Relaxed crystal structures

La2Pd3In4 (Pnma), relaxed in r2SCAN:
{"group": "Pnma", "cell": {"a": 21.75, "b": 4.489, "c": 8.483}, "sites": [["La", "4c", 0.1171, 0.25, 0.1255], ["La", "4c", 0.142, 0.25, 0.6202], ["Pd", "4c", 0.2466, 0.25, 0.1183], ["Pd", "4c", 0.4137, 0.25, 0.8826], ["Pd", "4c", 0.4207, 0.25, 0.3704], ["In", "4c", 0.0003, 0.25, 0.3848], ["In", "4c", 0.0028, 0.25, 0.8621], ["In", "4c", 0.2903, 0.25, 0.8144], ["In", "4c", 0.2949, 0.25, 0.421]]}

La3Pd4Ge4 (Immm), relaxed in r2SCAN:
{"group": "Immm", "cell": {"a": 4.252, "b": 4.399, "c": 25.158}, "sites": [["La", "2a", 0, 0, 0], ["La", "4j", 0.5, 0, 0.3518], ["Pd", "4i", 0, 0, 0.2495], ["Pd", "4j", 0.5, 0, 0.0975], ["Ge", "4i", 0, 0, 0.45], ["Ge", "4j", 0.5, 0, 0.1971]]}

LaPdSn2 (Cmcm), relaxed in r2SCAN:
{"group": "Cmcm", "cell": {"a": 4.55, "b": 19.174, "c": 4.653}, "sites": [["La", "4c", 0, 0.1086, 0.25], ["Pd", "4c", 0, 0.3229, 0.25], ["Sn", "4c", 0, 0.4583, 0.25], ["Sn", "4c", 0, 0.7484, 0.25]]}

La3Pd4Si4 (Immm), relaxed in r2SCAN:
{"group": "Immm", "cell": {"a": 4.27, "b": 4.294, "c": 24.61}, "sites": [["La", "2a", 0, 0, 0], ["La", "4j", 0.5, 0, 0.3527], ["Pd", "4i", 0, 0, 0.2484], ["Pd", "4j", 0.5, 0, 0.0987], ["Si", "4i", 0, 0, 0.4511], ["Si", "4j", 0.5, 0, 0.1988]]}

CaLaPd2In4 (Amm2), relaxed in r2SCAN:
{"group": "Amm2", "cell": {"a": 7.73, "b": 4.574, "c": 10.551}, "sites": [["La", "2a", 0, 0, 0.0755], ["Ca", "2b", 0.5, 0, 0.9368], ["Pd", "2a", 0, 0, 0.795], ["Pd", "2b", 0.5, 0, 0.2177], ["In", "4c", 0.2033, 0, 0.3634], ["In", "4c", 0.3061, 0, 0.6509]]}

LaPdCd2 (Cmcm), relaxed in r2SCAN:
{"group": "Cmcm", "cell": {"a": 4.345, "b": 10.132, "c": 8.444}, "sites": [["La", "4c", 0, 0.0635, 0.25], ["Pd", "4c", 0, 0.7807, 0.25], ["Cd", "8f", 0, 0.3537, 0.0492]]}

LaPdHg (P-62m), relaxed in r2SCAN:
{"group": "P-62m", "cell": {"a": 7.821, "c": 4.04}, "sites": [["La", "3f", 0.4013, 0, 0], ["Pd", "1a", 0, 0, 0], ["Pd", "2d", "1/3", "2/3", 0.5], ["Hg", "3g", 0.7413, 0, 0.5]]}

LaPdCd (P-62m), relaxed in r2SCAN:
{"group": "P-62m", "cell": {"a": 7.756, "c": 4.131}, "sites": [["La", "3f", 0.4096, 0, 0], ["Pd", "1a", 0, 0, 0], ["Pd", "2d", "1/3", "2/3", 0.5], ["Cd", "3g", 0.7547, 0, 0.5]]}

LaMgPd (P-62m), relaxed in r2SCAN:
{"group": "P-62m", "cell": {"a": 7.764, "c": 4.145}, "sites": [["La", "3f", 0.4181, 0, 0], ["Mg", "3g", 0.7673, 0, 0.5], ["Pd", "1a", 0, 0, 0], ["Pd", "2d", "1/3", "2/3", 0.5]]}

LaPdIn (P-62m), relaxed in r2SCAN:
{"group": "P-62m", "cell": {"a": 7.789, "c": 4.147}, "sites": [["La", "3f", 0.4146, 0, 0], ["Pd", "1a", 0, 0, 0], ["Pd", "2d", "1/3", "2/3", 0.5], ["In", "3g", 0.7552, 0, 0.5]]}
